Relaxed surfaces of Lu2CH2 (P-3m1)

Miller indices refer to the conventional cell with roughly a = 3.5 Å, c = 5.8 Å. A slab's termination, or an adsorbate's site, needn't be the most stable one. Unless it was free, the lattice is the bulk crystal's, which may come from another functional.

A (0001) slab (3 C, 6 H and 6 Lu atoms), relaxed in r2SCAN:
15
Lattice="3.535 0 0 -1.7675 3.0614 0 0 0 31.2591" pbc="T T F"
H 0 2.041 7.519
Lu 1.768 1.02 8.563
C 0 0 9.867
Lu 0 2.041 11.163
H 1.768 1.02 12.12
H 0 2.041 13.381
Lu 1.768 1.02 14.332
C 0 0 15.63
Lu 0 2.041 16.927
H 1.768 1.02 17.878
H 0 2.041 19.139
Lu 1.768 1.02 20.096
C 0 0 21.393
Lu 0 2.041 22.696
H 1.768 1.02 23.74

A (01-11) slab (6 C, 12 H and 12 Lu atoms), relaxed in r2SCAN:
30
Lattice="3.535 0 0 -1.7675 6.5245 0 0 0 30.2525" pbc="T T F"
H 1.768 3.545 7.453
Lu 0 4.915 8.162
C 1.768 6.441 8.484
Lu 1.768 1.572 8.649
H 0 2.939 9.108
H 0 4.983 10.296
Lu 1.768 6.334 10.803
C 1.768 1.44 11.064
Lu 0 3.053 11.359
H 1.768 4.375 11.819
H 1.768 6.457 13.039
Lu 1.768 1.252 13.479
C 0 2.874 13.774
Lu 1.768 4.498 14.069
H 0 5.817 14.521
H 1.768 1.365 15.732
Lu 0 2.684 16.183
C 1.768 4.309 16.478
Lu 0 5.931 16.773
H 0 0.725 17.213
H 0 2.807 18.434
Lu 1.768 4.13 18.894
C 0 5.742 19.188
Lu 0 0.849 19.449
H 1.768 2.199 19.957
H 1.768 4.243 21.145
Lu 0 5.61 21.603
C 0 0.741 21.768
Lu 1.768 2.267 22.091
H 0 3.637 22.8

A (01-13) slab (7 C, 14 H and 14 Lu atoms), relaxed in r2SCAN:
35
Lattice="3.535 0 0 -1.7675 10.8419 0 0 0 26.6407" pbc="T T F"
H 0 2.95 7.532
Lu 1.768 1.547 8.023
C 0 0.054 8.635
H 1.768 5.416 9.128
Lu 0 9.392 9.103
H 1.768 8 9.152
Lu 0 4.146 9.509
C 1.768 2.578 10.113
Lu 0 1.06 10.715
H 0 8.138 10.864
H 0 10.474 10.932
Lu 1.768 6.749 11.045
C 0 5.21 11.643
Lu 1.768 3.656 12.242
H 1.768 10.704 12.544
H 0 2.311 12.555
Lu 0 9.316 12.808
C 1.768 7.78 13.32
Lu 0 6.244 13.833
H 1.768 2.408 14.086
H 1.768 4.856 14.097
Lu 0 1.062 14.399
C 0 10.351 14.998
Lu 1.768 8.811 15.595
H 0 5.086 15.709
H 0 7.423 15.777
Lu 1.768 3.658 15.925
C 0 2.14 16.527
Lu 1.768 0.573 17.132
Lu 0 6.168 17.537
H 1.768 7.56 17.489
H 1.768 10.144 17.513
C 1.768 4.664 18.005
Lu 0 3.171 18.617
H 1.768 1.768 19.108

A (01-12) slab (6 C, 12 H and 12 Lu atoms), relaxed in r2SCAN:
30
Lattice="3.535 0 0 0 8.4075 0 0 0 26.2216" pbc="T T F"
H 0 2.877 7.457
Lu 1.768 1.561 7.718
H 0 5.418 8.001
C 0 8.353 8.072
Lu 1.768 6.821 8.236
Lu 0 3.867 9.641
H 1.768 5.293 9.74
C 1.768 2.258 9.94
H 1.768 7.614 10.243
Lu 0 0.595 10.277
Lu 1.768 6.094 11.827
H 0 7.451 11.831
C 0 4.449 12.051
H 0 1.413 12.313
Lu 1.768 2.849 12.279
H 1.768 1.327 13.909
Lu 0 8.299 13.942
C 1.768 6.699 14.17
H 1.768 3.697 14.39
Lu 0 5.054 14.394
Lu 1.768 2.145 15.945
H 0 3.534 15.978
C 0 0.482 16.282
H 0 5.855 16.482
Lu 1.768 7.281 16.581
Lu 0 4.326 17.986
C 1.768 2.794 18.15
H 1.768 5.73 18.221
Lu 0 1.18 18.504
H 1.768 8.27 18.764

A (11-22) slab (7 C, 14 H and 14 Lu atoms), relaxed in r2SCAN with the first 13 atoms held:
35
Lattice="6.1228 0 0 0 6.7596 0 0 0 25.4381" pbc="T T F"
C 0 3.062 10.964
H 5.102 0.222 11.295
Lu 2.041 4.168 11.643
Lu 1.02 1.032 11.792
H 4.082 4.978 12.14
C 3.061 2.138 12.471
H 2.041 6.057 12.802
Lu 5.102 3.244 13.149
Lu 4.082 0.107 13.298
H 1.02 4.054 13.646
C 0 1.214 13.977
H 5.102 5.133 14.308
Lu 2.041 2.32 14.656
H 1.103 1.191 7.493
Lu 2.608 6.708 8.312
H 3.201 2.026 8.382
Lu 1.232 2.806 8.929
H 4.533 0.211 9.022
C 1.481 5.045 9.318
C 2.835 4.661 9.461
H 2.112 1.084 9.941
Lu 5.3 5.207 10.187
Lu 4.162 1.934 10.345
H 0.366 5.591 11.875
Lu 1.008 5.909 14.673
H 4.089 3.119 15.137
C 3.079 0.282 15.584
H 2.051 4.189 15.843
Lu 5.129 1.41 16.114
Lu 4.164 4.986 16.238
H 1.014 2.196 16.693
C 0.084 6.059 16.875
H 5.082 3.259 17.375
Lu 1.941 0.42 17.528
Lu 0.878 4.129 17.598
